Relaxed point defects in HfZrSeS5 (Pm)

Each is one defect in a periodic cell, named by the atoms that it adds and removes. Nearby atoms may have rearranged, and its site needn't be the most stable one. Unless it was free, the lattice is the bulk crystal's, which may come from another functional.

One interstitial Hf atom (Hf7S30Se6Zr6, charge -1, atomic moments summing to 0.7 μB), loosely relaxed in r2SCAN+rVV10:
49
Lattice="3.9629 0 9.0917 10.2614 0 -0.1079 0 10.9079 0" pbc="T T T"
Hf 10.198 3.672 0.119
Hf 10.197 10.871 0.116
Hf 5.203 3.68 0.215
Hf 10.063 7.271 0.21
Hf 5.203 10.866 0.218
Hf 5.371 7.273 0.311
S 8.789 5.415 1.543
S 8.79 9.129 1.547
S 6.676 5.414 1.585
S 6.677 9.13 1.585
S 1.009 1.814 1.734
S 6.247 1.819 1.719
S 9.196 1.817 1.662
S 1.056 5.473 1.719
S 1.053 9.07 1.726
S 4.171 1.821 1.754
S 4.143 5.503 1.765
S 4.139 9.044 1.753
Hf 2.558 7.273 2.291
Se 10.51 0.004 4.651
Se 10.506 3.638 4.658
Se 5.435 3.649 4.795
Se 10.344 7.28 4.79
Se 5.435 10.899 4.795
S 2.676 7.268 4.873
Se 5.367 7.274 4.878
S 2.495 0.008 4.983
S 2.493 3.623 4.982
S 7.655 -0.001 5.081
S 7.655 3.635 5.079
S 7.71 7.272 5.113
Zr 11.641 1.816 6.398
Zr 11.654 5.448 6.366
Zr 11.652 9.101 6.367
Zr 6.529 1.82 6.579
Zr 6.54 5.482 6.564
Zr 6.541 9.067 6.564
S 3.947 1.818 7.497
S 9.099 1.816 7.487
S 3.937 5.474 7.488
S 9.12 5.477 7.488
S 3.936 9.066 7.488
S 9.121 9.068 7.486
S 11.646 0.023 8.239
S 11.644 3.617 8.236
S 11.67 7.275 8.198
S 6.526 3.653 8.432
S 6.524 10.894 8.431
S 6.515 7.273 8.469

One interstitial Hf atom (Hf7S30Se6Zr6, charge -3, atomic moments summing to 0.6 μB), loosely relaxed in r2SCAN+rVV10:
49
Lattice="3.9629 0 9.0917 10.2614 0 -0.1079 0 10.9079 0" pbc="T T T"
Hf 10.177 3.692 0.113
Hf 10.176 10.857 0.112
Hf 5.172 3.721 0.226
Hf 10.064 7.273 0.201
Hf 5.172 10.826 0.226
Hf 5.312 7.271 0.345
S 8.771 5.418 1.545
S 8.773 9.13 1.544
S 6.642 5.421 1.593
S 6.646 9.121 1.592
S 0.988 1.819 1.72
S 6.227 1.818 1.698
S 9.179 1.818 1.655
S 1.033 5.457 1.692
S 1.04 9.094 1.687
S 4.155 1.816 1.758
S 4.071 5.541 1.799
S 4.077 8.993 1.804
Hf 2.404 7.273 2.568
Se 10.541 7.269 4.464
Se 10.517 3.639 4.653
Se 10.517 10.902 4.654
Se 5.445 3.644 4.793
Se 5.443 10.897 4.794
Se 5.388 7.273 4.876
S 2.496 0.027 4.961
S 2.497 3.619 4.961
S 2.991 7.279 5.019
S 7.662 0 5.083
S 7.664 3.636 5.08
S 7.771 7.272 5.198
Zr 11.696 5.533 6.297
Zr 11.694 9.014 6.298
Zr 11.638 1.817 6.421
Zr 6.537 1.818 6.587
Zr 6.544 5.516 6.557
Zr 6.543 9.03 6.561
S 3.941 1.819 7.499
S 9.093 1.814 7.512
S 3.947 5.47 7.482
S 9.117 5.493 7.49
S 9.117 9.046 7.493
S 3.944 9.074 7.485
S 11.63 3.659 8.21
S 11.649 7.273 8.2
S 11.635 10.896 8.215
S 6.522 3.652 8.426
S 6.521 10.895 8.426
S 6.483 7.272 8.455

One interstitial Zr atom (Hf6S30Se6Zr7, charge +2), loosely relaxed in r2SCAN+rVV10:
49
Lattice="3.9629 0 9.0917 10.2614 0 -0.1079 0 10.9079 0" pbc="T T T"
Hf 10.273 0.047 0.072
Hf 10.271 3.598 0.074
Hf 5.214 7.27 0.124
Hf 10.241 7.277 0.056
Hf 5.172 0.04 0.152
Hf 5.171 3.594 0.154
S 6.259 5.482 1.648
S 9.208 5.491 1.592
S 6.261 9.049 1.649
S 9.214 9.072 1.595
S 1.075 1.815 1.724
S 4.152 1.818 1.733
S 6.236 1.811 1.7
S 9.255 1.826 1.661
S 1.056 5.33 1.832
S 4.135 5.34 1.824
S 1.064 9.214 1.831
S 4.145 9.196 1.815
Zr 2.592 7.269 2.228
Se 10.544 0.01 4.681
Se 10.54 3.629 4.678
Se 10.526 7.269 4.716
Se 5.434 3.637 4.754
Se 5.488 7.274 4.764
Se 5.434 10.907 4.754
S 2.564 7.273 4.926
S 2.522 0.014 5.017
S 2.52 3.631 5.012
S 7.663 3.637 5.008
S 7.664 10.9 5.006
S 7.699 7.269 5.089
Zr 11.673 1.823 6.421
Zr 11.678 5.394 6.439
Zr 11.679 9.149 6.436
Zr 6.551 1.817 6.501
Zr 6.556 5.419 6.522
Zr 6.557 9.125 6.52
S 3.977 1.821 7.439
S 9.12 1.814 7.408
S 9.11 5.438 7.436
S 9.112 9.1 7.433
S 3.997 5.45 7.46
S 3.997 9.097 7.459
S 11.692 7.274 8.23
S 11.673 0.012 8.306
S 11.671 3.629 8.309
S 6.549 0.009 8.398
S 6.548 3.626 8.397
S 6.549 7.272 8.496

One interstitial Zr atom (Hf6S30Se6Zr7, charge +4), loosely relaxed in r2SCAN+rVV10:
49
Lattice="3.9629 0 9.0917 10.2614 0 -0.1079 0 10.9079 0" pbc="T T T"
Hf 5.168 7.263 0.041
Hf 10.295 7.276 0.001
Hf 5.159 0.066 0.125
Hf 10.316 0.084 0.069
Hf 5.166 3.559 0.121
Hf 10.323 3.561 0.071
S 4.139 1.829 1.719
S 6.222 1.8 1.696
S 9.293 1.832 1.673
S 6.185 5.491 1.679
S 9.337 5.511 1.683
S 6.193 9.011 1.658
S 9.341 9.073 1.701
S 1.117 1.806 1.759
S 1.141 5.401 1.794
S 4.122 5.416 1.787
S 1.145 9.116 1.756
S 4.137 9.165 1.842
Zr 2.609 7.282 2.758
Se 10.695 7.282 4.643
Se 5.442 0.009 4.735
Se 10.56 0.021 4.713
Se 5.444 3.644 4.735
Se 10.558 3.631 4.717
Se 5.452 7.279 4.736
S 2.54 3.641 5.044
S 7.676 3.633 4.971
S 7.68 7.26 4.97
S 2.541 10.885 5.044
S 7.675 10.901 4.973
S 2.682 7.251 5.261
Zr 11.701 1.818 6.434
Zr 6.574 1.82 6.467
Zr 11.689 5.326 6.541
Zr 6.575 5.418 6.482
Zr 6.571 9.124 6.476
Zr 11.687 9.211 6.532
S 4 1.821 7.436
S 9.147 1.811 7.385
S 9.134 5.42 7.401
S 9.128 9.111 7.401
S 4.017 5.413 7.484
S 4.008 9.135 7.479
S 11.699 7.271 8.3
S 6.569 0.009 8.374
S 11.692 0.034 8.375
S 6.573 3.624 8.376
S 11.7 3.598 8.38
S 6.561 7.273 8.385

One interstitial Zr atom (Hf6S30Se6Zr7, charge -2), loosely relaxed in r2SCAN+rVV10:
49
Lattice="3.9629 0 9.0917 10.2614 0 -0.1079 0 10.9079 0" pbc="T T T"
Hf 10.184 3.676 0.113
Hf 10.184 10.871 0.114
Hf 5.176 3.706 0.223
Hf 10.071 7.273 0.19
Hf 5.176 10.839 0.221
Hf 5.32 7.272 0.327
S 8.783 5.421 1.539
S 8.78 9.128 1.539
S 6.64 5.423 1.579
S 6.642 9.123 1.58
S 0.996 1.821 1.724
S 6.233 1.816 1.7
S 9.184 1.818 1.665
S 1.028 5.446 1.697
S 1.036 9.101 1.693
S 4.16 1.813 1.759
S 4.088 5.53 1.783
S 4.095 9.008 1.785
Zr 2.407 7.272 2.58
Se 10.517 7.282 4.521
Se 10.516 0.007 4.646
Se 10.51 3.639 4.648
Se 5.443 3.642 4.782
Se 5.445 10.902 4.782
Se 5.374 7.268 4.896
S 2.5 0.024 4.968
S 2.497 3.614 4.961
S 7.661 0.003 5.081
S 7.661 3.629 5.078
S 2.958 7.267 5.082
S 7.752 7.268 5.196
Zr 11.687 5.49 6.312
Zr 11.684 9.059 6.313
Zr 11.636 1.821 6.412
Zr 6.534 1.819 6.58
Zr 6.542 5.5 6.556
Zr 6.542 9.043 6.558
S 3.94 1.819 7.492
S 9.094 1.814 7.5
S 3.943 5.457 7.485
S 9.123 5.487 7.481
S 3.941 9.084 7.487
S 9.125 9.054 7.48
S 11.637 0.004 8.217
S 11.633 3.644 8.216
S 11.654 7.275 8.182
S 6.523 3.647 8.427
S 6.522 10.898 8.426
S 6.486 7.272 8.455

One interstitial Zr atom (Hf6S30Se6Zr7, charge -4), loosely relaxed in r2SCAN+rVV10:
49
Lattice="3.9629 0 9.0917 10.2614 0 -0.1079 0 10.9079 0" pbc="T T T"
Hf 10.215 3.704 0.077
Hf 10.211 10.843 0.079
Hf 5.215 3.733 0.182
Hf 10.107 7.271 0.187
Hf 5.212 10.812 0.184
Hf 5.326 7.269 0.303
S 8.801 5.416 1.515
S 8.805 9.127 1.513
S 9.22 1.821 1.618
S 1.069 5.44 1.64
S 6.673 5.424 1.561
S 1.079 9.108 1.634
S 6.674 9.114 1.563
S 1.026 1.813 1.676
S 4.199 1.817 1.708
S 6.267 1.812 1.654
S 4.099 5.507 1.735
S 4.107 9.023 1.748
Zr 2.446 7.27 2.574
Se 10.593 7.251 4.419
Se 10.573 3.63 4.61
Se 10.565 10.894 4.611
Se 5.493 3.632 4.746
Se 5.487 10.9 4.748
Se 5.435 7.275 4.838
S 2.542 0.04 4.91
S 2.548 3.617 4.92
S 7.705 0.007 5.024
S 7.711 3.632 5.027
S 3.048 7.292 5.046
S 7.801 7.275 5.115
Zr 11.754 5.546 6.253
Zr 11.749 9 6.254
Zr 11.686 1.81 6.387
Zr 6.584 1.815 6.548
Zr 6.597 5.515 6.521
Zr 6.593 9.031 6.525
S 4.002 5.474 7.449
S 9.162 5.492 7.438
S 9.158 9.042 7.444
S 3.984 1.815 7.464
S 9.139 1.811 7.47
S 3.997 9.069 7.454
S 11.675 3.664 8.166
S 11.687 7.275 8.163
S 11.678 10.885 8.176
S 6.567 3.644 8.379
S 6.554 7.273 8.407
S 6.566 10.9 8.381

One interstitial Zr atom (Hf6S30Se6Zr7, charge +3, atomic moments summing to 0.6 μB), loosely relaxed in r2SCAN+rVV10:
49
Lattice="3.9629 0 9.0917 10.2614 0 -0.1079 0 10.9079 0" pbc="T T T"
Hf 10.285 7.278 0.021
Hf 5.175 0.054 0.149
Hf 10.299 0.065 0.071
Hf 5.176 3.576 0.147
Hf 10.3 3.579 0.071
Hf 5.194 7.267 0.082
S 9.269 5.509 1.623
S 9.273 9.054 1.63
S 1.103 1.813 1.736
S 4.16 1.82 1.743
S 6.244 1.81 1.703
S 9.281 1.827 1.672
S 6.223 5.496 1.675
S 6.228 9.029 1.668
S 1.081 5.337 1.839
S 4.144 5.369 1.823
S 1.088 9.199 1.822
S 4.153 9.173 1.832
Zr 2.572 7.27 2.51
Se 10.561 0.013 4.703
Se 10.559 3.628 4.708
Se 5.535 7.272 4.739
Se 10.618 7.274 4.687
Se 5.452 0.006 4.757
Se 5.455 3.635 4.757
S 2.541 3.631 5.035
S 7.685 3.633 5.001
S 2.542 10.906 5.035
S 7.683 10.903 5
S 2.668 7.267 5.075
S 7.745 7.267 5.085
Zr 11.695 1.817 6.434
Zr 6.575 1.819 6.497
Zr 6.586 5.416 6.516
Zr 11.702 5.37 6.484
Zr 6.584 9.127 6.513
Zr 11.699 9.173 6.481
S 3.997 1.82 7.44
S 9.144 1.814 7.407
S 9.139 5.425 7.43
S 9.137 9.11 7.429
S 4.019 5.435 7.47
S 4.015 9.113 7.468
S 11.69 0.019 8.343
S 11.693 3.616 8.343
S 11.707 7.273 8.271
S 6.569 0.01 8.398
S 6.569 3.624 8.399
S 6.565 7.272 8.462

One interstitial Zr atom (Hf6S30Se6Zr7, charge +1, atomic moments summing to 0.6 μB), loosely relaxed in r2SCAN+rVV10:
49
Lattice="3.9629 0 9.0917 10.2614 0 -0.1079 0 10.9079 0" pbc="T T T"
Hf 5.181 0.035 0.147
Hf 10.262 0.034 0.061
Hf 10.215 3.648 0.112
Hf 10.134 7.204 0.13
Hf 5.233 3.653 0.203
Hf 5.333 7.207 0.213
S 6.691 5.429 1.548
S 8.813 5.428 1.508
S 9.164 9.093 1.631
S 1.049 1.83 1.724
S 4.177 1.838 1.739
S 6.257 1.801 1.707
S 9.233 1.803 1.659
S 1.066 5.422 1.708
S 4.177 5.454 1.743
S 6.321 9.094 1.681
S 1.053 9.159 1.766
S 4.165 9.15 1.766
Zr 2.593 7.185 2.244
Se 10.533 0.005 4.666
Se 10.532 3.642 4.653
Se 10.503 7.279 4.732
Se 5.443 0.003 4.779
Se 5.446 3.655 4.764
Se 5.483 7.281 4.789
S 2.54 7.273 4.932
S 2.513 3.628 4.987
S 7.667 3.646 5.036
S 2.52 10.904 5
S 7.692 7.274 5.103
S 7.668 10.902 5.05
Zr 11.669 1.816 6.39
Zr 11.668 5.388 6.424
Zr 11.67 9.157 6.437
Zr 6.55 1.834 6.532
Zr 6.554 5.433 6.56
Zr 6.555 9.113 6.562
S 9.122 1.84 7.432
S 3.964 5.448 7.449
S 9.133 5.444 7.438
S 3.973 1.839 7.453
S 3.98 9.071 7.483
S 9.118 9.075 7.468
S 11.689 7.291 8.206
S 11.671 0.022 8.29
S 11.669 3.59 8.255
S 6.546 0.017 8.415
S 6.548 3.643 8.418
S 6.542 7.276 8.489

One interstitial Zr atom (Hf6S30Se6Zr7, charge -1, atomic moments summing to 0.7 μB), loosely relaxed in r2SCAN+rVV10:
49
Lattice="3.9629 0 9.0917 10.2614 0 -0.1079 0 10.9079 0" pbc="T T T"
Hf 10.192 3.666 0.116
Hf 10.192 10.879 0.114
Hf 5.192 3.682 0.212
Hf 10.064 7.271 0.197
Hf 5.192 10.864 0.216
Hf 5.347 7.273 0.308
S 8.788 5.417 1.541
S 8.789 9.128 1.545
S 6.659 5.418 1.583
S 6.66 9.127 1.581
S 1.007 1.816 1.733
S 6.239 1.82 1.714
S 9.193 1.817 1.668
S 1.049 5.459 1.7
S 1.046 9.084 1.702
S 4.164 1.82 1.755
S 4.131 5.508 1.762
S 4.127 9.036 1.753
Zr 2.507 7.273 2.408
Se 10.511 0.004 4.656
Se 10.507 3.641 4.659
Se 10.427 7.278 4.714
Se 5.437 3.646 4.786
Se 5.438 10.902 4.786
Se 5.382 7.274 4.865
S 2.497 0.008 4.983
S 2.494 3.625 4.979
S 2.769 7.268 5
S 7.657 0.001 5.076
S 7.656 3.631 5.074
S 7.709 7.27 5.111
Zr 11.64 1.819 6.399
Zr 11.663 5.446 6.372
Zr 11.662 9.102 6.372
Zr 6.531 1.819 6.574
Zr 6.541 5.477 6.562
Zr 6.541 9.07 6.563
S 3.945 1.818 7.49
S 9.097 1.815 7.484
S 3.94 5.463 7.488
S 9.119 5.477 7.478
S 3.939 9.077 7.489
S 9.121 9.067 7.477
S 11.642 0.025 8.239
S 11.64 3.617 8.237
S 11.661 7.274 8.199
S 6.526 3.647 8.429
S 6.523 10.899 8.429
S 6.509 7.273 8.451

One interstitial Zr atom (Hf6S30Se6Zr7, charge -3, atomic moments summing to 0.6 μB), loosely relaxed in r2SCAN+rVV10:
49
Lattice="3.9629 0 9.0917 10.2614 0 -0.1079 0 10.9079 0" pbc="T T T"
Hf 10.219 3.687 0.074
Hf 10.217 10.859 0.074
Hf 5.219 3.717 0.18
Hf 10.105 7.271 0.171
Hf 5.218 10.828 0.181
Hf 5.346 7.27 0.294
S 6.677 5.42 1.549
S 8.812 5.414 1.505
S 6.679 9.119 1.549
S 8.814 9.13 1.505
S 9.223 1.817 1.621
S 1.069 5.443 1.646
S 1.076 9.103 1.642
S 1.032 1.816 1.68
S 4.201 1.815 1.713
S 6.272 1.815 1.655
S 4.115 5.519 1.738
S 4.121 9.013 1.744
Zr 2.447 7.271 2.56
Se 10.58 7.264 4.44
Se 10.565 3.633 4.611
Se 10.564 10.901 4.612
Se 5.488 3.641 4.747
Se 5.486 10.895 4.749
Se 5.428 7.272 4.847
S 2.543 0.028 4.92
S 2.544 3.619 4.922
S 7.704 0.002 5.034
S 7.707 3.634 5.033
S 3.027 7.28 5.039
S 7.801 7.271 5.137
Zr 11.74 5.526 6.264
Zr 11.738 9.019 6.266
Zr 11.685 1.815 6.378
Zr 6.582 1.817 6.542
Zr 6.591 5.51 6.517
Zr 6.59 9.034 6.521
S 3.994 5.467 7.449
S 9.163 5.489 7.44
S 9.163 9.047 7.442
S 3.986 1.817 7.457
S 9.139 1.812 7.462
S 3.992 9.073 7.452
S 11.676 3.653 8.17
S 11.69 7.274 8.163
S 11.68 10.898 8.175
S 6.567 3.645 8.382
S 6.544 7.271 8.411
S 6.567 10.898 8.382

One interstitial Se atom (Hf6S30Se7Zr6, charge +2), relaxed in r2SCAN+rVV10:
49
Lattice="3.9629 0 9.0917 10.2614 0 -0.1079 0 10.9079 0" pbc="T T T"
Hf 5.171 0.022 0.148
Hf 5.152 3.605 0.12
Hf 10.249 3.661 0.111
Hf 5.172 7.263 0.11
Hf 10.216 0.058 0.211
Hf 10.238 7.281 0.167
S 6.274 5.381 1.531
S 6.238 1.819 1.646
S 6.22 9.072 1.625
S 4.155 1.829 1.732
S 9.224 1.892 1.723
S 1.07 5.462 1.743
S 4.205 5.492 1.75
S 9.249 5.468 1.714
S 4.134 9.098 1.653
S 9.22 9.111 1.741
S 1.045 1.877 1.788
S 1.042 9.106 1.782
Se 5.824 6.87 4.076
Se 5.508 0.252 4.454
Se 10.512 0.019 4.679
Se 5.395 3.573 4.733
Se 10.538 3.639 4.668
Se 10.468 7.285 4.696
Se 4.673 8.8 4.846
S 2.47 0.032 5.012
S 7.628 3.625 5.035
S 2.425 7.163 4.986
S 2.501 3.629 5.051
S 7.608 10.887 5.114
S 7.662 7.275 5.221
Zr 11.649 1.828 6.437
Zr 11.625 5.437 6.439
Zr 11.629 9.091 6.419
Zr 6.517 1.857 6.601
Zr 6.512 5.401 6.568
Zr 6.494 9.146 6.83
S 9.085 1.808 7.399
S 9.075 5.428 7.405
S 9.09 9.103 7.404
S 3.965 1.818 7.494
S 3.97 5.505 7.452
S 3.916 9.161 7.594
S 11.65 0.006 8.31
S 11.666 3.63 8.307
S 11.657 7.282 8.293
S 6.528 3.65 8.437
S 6.508 7.231 8.448
S 6.508 0.092 8.499

One interstitial Se atom (Hf6S30Se7Zr6, charge +4), loosely relaxed in r2SCAN+rVV10:
49
Lattice="3.9629 0 9.0917 10.2614 0 -0.1079 0 10.9079 0" pbc="T T T"
Hf 5.124 7.211 0.147
Hf 10.244 7.216 0.099
Hf 5.133 10.87 0.13
Hf 10.256 0.004 0.158
Hf 5.143 3.725 0.21
Hf 10.244 3.651 0.198
S 6.231 9.012 1.601
S 4.096 1.823 1.717
S 6.148 1.752 1.724
S 9.229 1.814 1.725
S 9.229 5.469 1.719
S 1.077 9.04 1.685
S 4.148 9.082 1.711
S 9.273 9.084 1.715
S 1.051 1.808 1.789
S 1.049 5.468 1.788
S 4.11 5.48 1.783
S 6.193 5.454 1.751
Se 5.597 10.422 4.127
Se 2.391 10.226 4.153
S 3.86 0.958 4.487
Se 10.518 7.28 4.714
Se 10.594 0.101 4.797
Se 5.403 3.576 4.81
Se 10.49 3.622 4.76
Se 5.389 7.194 4.773
S 7.616 7.296 5.024
S 7.463 0.138 5.067
S 2.446 3.598 5.098
S 7.613 3.629 5.081
S 2.485 7.188 5.102
Zr 11.622 5.449 6.48
Zr 6.511 5.477 6.543
Zr 11.644 8.99 6.546
Zr 6.499 9.021 6.589
Zr 11.629 1.956 6.666
Zr 6.504 1.984 6.759
S 9.075 5.432 7.422
S 3.949 9.135 7.418
S 9.071 9.069 7.408
S 3.945 1.8 7.497
S 9.078 1.821 7.451
S 3.945 5.416 7.487
S 11.673 10.893 8.331
S 11.633 3.706 8.449
S 11.639 7.231 8.372
S 6.511 7.255 8.425
S 6.5 10.898 8.41
S 6.527 3.726 8.519

One interstitial Se atom (Hf6S30Se7Zr6, charge +6), loosely relaxed in r2SCAN+rVV10:
49
Lattice="3.9629 0 9.0917 10.2614 0 -0.1079 0 10.9079 0" pbc="T T T"
Hf 10.329 0.018 0.078
Hf 5.234 3.634 0.134
Hf 10.308 3.635 0.115
Hf 10.302 7.302 0.055
Se 4.301 9.138 1.363
S 6.277 1.673 1.503
S 4.194 1.765 1.526
S 6.276 5.538 1.512
S 9.299 1.81 1.638
S 1.119 5.503 1.633
S 4.187 5.494 1.557
S 9.289 5.492 1.582
S 9.262 9.116 1.564
S 1.125 1.806 1.712
S 1.087 9.103 1.709
S 6.043 8.917 2.671
Se 10.607 4.011 4.389
S 4.963 9.138 4.357
Se 5.407 0.617 4.46
Se 5.464 3.751 4.451
Se 5.296 6.373 4.531
Se 10.431 6.631 4.459
Se 10.569 0.177 4.606
S 7.41 6.932 4.827
S 2.269 7.175 4.824
S 2.511 0.115 4.925
S 7.54 0.16 4.87
S 7.587 3.599 4.915
S 2.473 3.757 4.915
Zr 11.703 9.231 6.345
Zr 11.737 1.846 6.442
Zr 6.588 9.11 6.445
Zr 6.534 1.869 6.627
Zr 11.725 5.491 6.609
Zr 6.522 5.403 6.707
S 9.155 9.025 7.062
S 9.159 1.997 7.191
S 9.13 5.301 7.255
S 4.027 9.106 7.316
S 4.008 1.856 7.415
S 3.991 5.449 7.444
S 11.722 3.601 8.313
S 6.578 7.346 8.315
S 11.666 7.434 8.277
S 6.593 10.85 8.294
S 11.711 10.896 8.254
S 6.583 3.586 8.458
Hf 9.18 0.191 8.839
Hf 9.157 7.089 8.903

One interstitial Se atom (Hf6S30Se7Zr6, charge -2), loosely relaxed in r2SCAN+rVV10:
49
Lattice="3.9629 0 9.0917 10.2614 0 -0.1079 0 10.9079 0" pbc="T T T"
Hf 5.282 3.651 0.037
Hf 10.308 7.281 0.045
Hf 0.11 3.618 0.137
Hf 5.348 7.288 0.129
Hf 10.284 10.831 0.089
Hf 5.047 10.768 0.312
S 3.606 8.7 1.178
S 9.315 1.848 1.614
S 6.338 5.353 1.647
S 9.344 5.434 1.612
S 4.272 5.474 1.611
S 1.089 9.019 1.616
S 9.147 9.049 1.563
S 6.222 1.743 1.672
S 1.135 1.755 1.678
S 4.194 2.147 1.666
S 1.162 5.426 1.669
Se 6.585 8.957 1.672
S 3.868 10.225 2.453
Se 10.616 3.595 4.631
Se 10.624 7.276 4.611
Se 10.676 10.899 4.62
Se 5.61 0.005 4.731
Se 5.505 3.589 4.686
Se 5.491 7.279 4.661
S 7.745 3.606 4.938
S 7.721 7.274 4.902
S 2.592 3.596 4.997
S 2.593 7.282 4.962
S 7.821 0.021 5.056
S 2.622 0.055 5.133
Zr 11.752 5.441 6.349
Zr 6.611 5.435 6.395
Zr 11.743 9.092 6.409
Zr 6.648 1.81 6.506
Zr 11.723 1.8 6.455
Zr 6.637 9.069 6.457
S 9.203 5.458 7.316
S 9.176 1.744 7.446
S 4.049 1.794 7.44
S 4.054 5.422 7.388
S 4.041 9.075 7.39
S 9.189 9.074 7.366
S 6.569 7.192 8.237
S 11.785 7.231 8.2
S 6.62 3.664 8.309
S 11.771 3.651 8.258
S 6.553 10.904 8.326
S 11.72 10.889 8.284

One interstitial Se atom (Hf6S30Se7Zr6, charge -4), loosely relaxed in r2SCAN+rVV10:
49
Lattice="3.9629 0 9.0917 10.2614 0 -0.1079 0 10.9079 0" pbc="T T T"
Hf 0.126 3.604 0.147
Hf 5.192 3.621 0.138
Hf 5.149 10.842 0.132
Hf 5.102 7.298 0.204
Hf 0.244 10.868 0.191
Hf 10.235 7.424 0.334
S 8.765 9.463 1.128
S 1.491 9.257 1.535
S 9.398 1.762 1.599
S 9.281 5.156 1.634
S 3.939 9.114 1.644
S 4.181 1.784 1.707
S 6.264 1.788 1.653
S 1.207 1.891 1.742
S 4.129 5.389 1.736
S 6.209 5.452 1.717
S 6.152 9.089 1.653
S 1.065 5.478 1.819
Se 9.269 8.098 2.727
Se 10.601 10.823 4.642
Se 10.576 3.628 4.721
Se 5.452 10.869 4.713
Se 5.403 3.637 4.754
Se 5.179 7.228 4.897
S 7.693 10.847 4.93
S 2.618 3.611 5.033
S 7.702 3.65 4.956
S 2.575 10.87 5.01
Se 10.393 7.133 5.093
S 2.743 7.221 5.09
S 7.681 7.175 5.104
Zr 6.611 1.809 6.423
Zr 11.72 1.792 6.389
Zr 11.752 8.973 6.398
Zr 11.798 5.447 6.46
Zr 6.539 5.478 6.508
Zr 6.55 8.977 6.463
S 4.051 1.799 7.417
S 9.164 1.814 7.384
S 9.12 9.038 7.422
S 9.136 5.432 7.496
S 4.039 9.076 7.47
S 4.034 5.504 7.586
S 6.656 0.033 8.247
S 11.659 0.007 8.189
S 6.616 3.582 8.344
S 11.727 3.575 8.303
S 6.55 7.238 8.408
S 11.705 7.224 8.354

One interstitial Se atom (Hf6S30Se7Zr6, charge +1, atomic moments summing to 0.7 μB), relaxed in r2SCAN+rVV10:
49
Lattice="3.9629 0 9.0917 10.2614 0 -0.1079 0 10.9079 0" pbc="T T T"
Hf 5.159 0.02 0.149
Hf 5.139 3.594 0.127
Hf 10.247 3.672 0.122
Hf 5.153 7.277 0.091
Hf 10.247 7.303 0.142
Hf 10.223 0.05 0.182
S 6.285 5.388 1.45
S 4.09 9.097 1.593
S 4.135 1.818 1.736
S 6.218 1.822 1.678
S 9.222 1.883 1.716
S 1.079 5.483 1.731
S 9.258 5.488 1.723
S 6.175 9.076 1.665
S 9.204 9.116 1.706
S 1.042 1.878 1.785
S 4.228 5.493 1.768
S 1.025 9.115 1.798
Se 5.917 6.619 4.125
Se 10.525 0.033 4.687
Se 5.439 0.321 4.672
Se 10.517 3.635 4.7
Se 10.471 7.254 4.714
Se 4.807 8.633 4.676
Se 5.358 3.573 4.846
S 2.489 0.008 5.036
S 2.485 3.638 5.047
S 7.597 3.642 5.015
S 2.434 7.211 5.024
S 7.605 0.003 5.052
S 7.705 7.295 5.22
Zr 11.658 1.825 6.449
Zr 11.633 9.092 6.425
Zr 11.625 5.446 6.451
Zr 6.535 1.867 6.622
Zr 6.526 5.435 6.586
Zr 6.484 9.195 6.677
S 9.099 1.812 7.403
S 9.073 5.421 7.411
S 9.091 9.115 7.391
S 3.958 1.836 7.512
S 3.961 5.507 7.465
S 3.923 9.161 7.558
S 11.646 0.009 8.321
S 11.663 3.628 8.313
S 11.651 7.292 8.299
S 6.498 7.293 8.413
S 6.507 0.075 8.472
S 6.523 3.668 8.456

One interstitial Se atom (Hf6S30Se7Zr6, charge +3, atomic moments summing to 0.7 μB), loosely relaxed in r2SCAN+rVV10:
49
Lattice="3.9629 0 9.0917 10.2614 0 -0.1079 0 10.9079 0" pbc="T T T"
Hf 5.123 7.212 0.134
Hf 10.237 7.234 0.085
Hf 5.137 10.89 0.126
Hf 10.256 0.001 0.164
Hf 5.139 3.69 0.211
Hf 10.249 3.661 0.212
S 6.226 9.017 1.587
S 4.092 1.827 1.669
S 6.163 1.777 1.708
S 9.226 1.819 1.728
S 6.192 5.456 1.735
S 9.227 5.487 1.723
S 1.063 9.02 1.685
S 4.146 9.083 1.695
S 9.251 9.077 1.695
S 1.049 1.81 1.805
S 1.048 5.482 1.79
S 4.11 5.475 1.772
Se 2.394 10.233 4.171
Se 5.575 10.396 4.173
S 3.886 0.952 4.615
Se 10.527 7.274 4.705
Se 10.587 0.103 4.827
Se 5.403 3.56 4.811
Se 10.501 3.632 4.769
Se 5.381 7.154 4.775
S 7.611 7.292 5.016
S 7.464 0.131 5.073
S 2.457 3.591 5.101
S 7.611 3.633 5.082
S 2.494 7.152 5.095
Zr 6.512 5.475 6.548
Zr 11.625 5.456 6.49
Zr 11.647 9.01 6.501
Zr 6.499 9.033 6.561
Zr 11.642 1.959 6.665
Zr 6.497 1.977 6.753
S 9.081 1.822 7.433
S 9.075 5.427 7.42
S 3.948 9.136 7.424
S 9.072 9.075 7.401
S 3.947 1.833 7.547
S 3.945 5.411 7.498
S 11.679 10.892 8.322
S 11.632 3.704 8.443
S 11.637 7.245 8.351
S 6.51 7.26 8.411
S 6.496 10.894 8.403
S 6.524 3.721 8.508
